Relaxed surfaces of VTi2In2S6 (P-31m)

Miller indices refer to the conventional cell with roughly a = 5.9 Å, c = 7.7 Å. A slab's termination, or an adsorbate's site, needn't be the most stable one. Unless it was free, the lattice is the bulk crystal's, which may come from another functional.

A (0001) slab (8 In, 24 S, 8 Ti and 4 V atoms), relaxed in r2SCAN with the first 16 atoms held:
44
Lattice="5.9771 0 0 0 10.3424 0 0 0 30.0807" pbc="T T F"
S 3.975 0 12.605
S 1.005 1.734 12.613
S 3.993 3.437 12.613
S 0.987 5.171 12.605
S 3.993 6.906 12.613
S 1.005 8.608 12.613
In 3.004 1.734 15.04
In 0.015 3.437 15.04
In 0.015 6.906 15.04
In 3.004 8.608 15.04
S 2.032 0 17.475
S 5.003 1.734 17.468
S 2.014 3.437 17.468
S 5.021 5.171 17.475
S 2.014 6.906 17.468
S 5.003 8.608 17.468
In 2.984 1.722 7.777
In 5.972 6.893 7.777
S 2.004 -0.001 9.779
S 4.973 1.737 9.774
S 1.982 3.436 9.773
S 4.993 5.17 9.779
S 1.984 6.908 9.774
S 4.97 8.607 9.773
V 0.002 -0.001 11.195
Ti 2.989 1.724 11.218
Ti 0 3.446 11.175
V 2.991 5.171 11.195
Ti 0.001 6.896 11.218
Ti 2.989 8.618 11.175
V 0.028 0.001 18.885
Ti 3.019 1.725 18.906
Ti 0.03 3.447 18.862
V 3.017 5.172 18.885
Ti 0.03 6.896 18.906
Ti 3.019 8.618 18.862
S 4.003 0.001 20.301
S 1.037 1.736 20.308
S 4.023 3.434 20.307
S 1.015 5.172 20.301
S 4.026 6.907 20.308
S 1.035 8.606 20.307
In 0.035 3.449 22.304
In 3.024 8.62 22.304

A (0001) slab (8 In, 24 S, 8 Ti and 4 V atoms), relaxed in r2SCAN with the first 16 atoms held:
44
Lattice="5.9771 0 0 0 10.3424 0 0 0 27.6532" pbc="T T F"
V 0 0 11.195
Ti 2.989 1.724 11.195
Ti 0 3.447 11.195
V 2.989 5.171 11.195
Ti 0 6.895 11.195
Ti 2.989 8.619 11.195
S 3.975 0 12.605
S 1.005 1.734 12.613
S 3.993 3.437 12.613
S 0.987 5.171 12.605
S 3.993 6.906 12.613
S 1.005 8.608 12.613
In 3.004 1.734 15.04
In 0.015 3.437 15.04
In 0.015 6.906 15.04
In 3.004 8.608 15.04
In 2.997 1.722 7.712
In 0.009 3.449 7.712
In 0.009 6.893 7.712
In 2.997 8.62 7.712
S 1.989 0 9.732
S 4.986 1.716 9.729
S 1.997 3.455 9.729
S 4.978 5.171 9.732
S 1.997 6.888 9.729
S 4.986 8.626 9.729
S 4.993 1.734 17.346
S 2.005 3.437 17.346
S 2.005 6.905 17.346
S 4.993 8.608 17.346
S 2.019 0 17.352
S 5.008 5.171 17.352
V 0.018 0 18.705
V 3.007 5.171 18.705
Ti 3.007 1.73 18.853
Ti 0.018 3.441 18.853
Ti 0.018 6.901 18.853
Ti 3.007 8.612 18.853
S 4.033 0 20.142
S 1.044 5.171 20.142
S 1.015 1.713 20.152
S 4.004 3.458 20.152
S 4.004 6.884 20.152
S 1.015 8.629 20.152
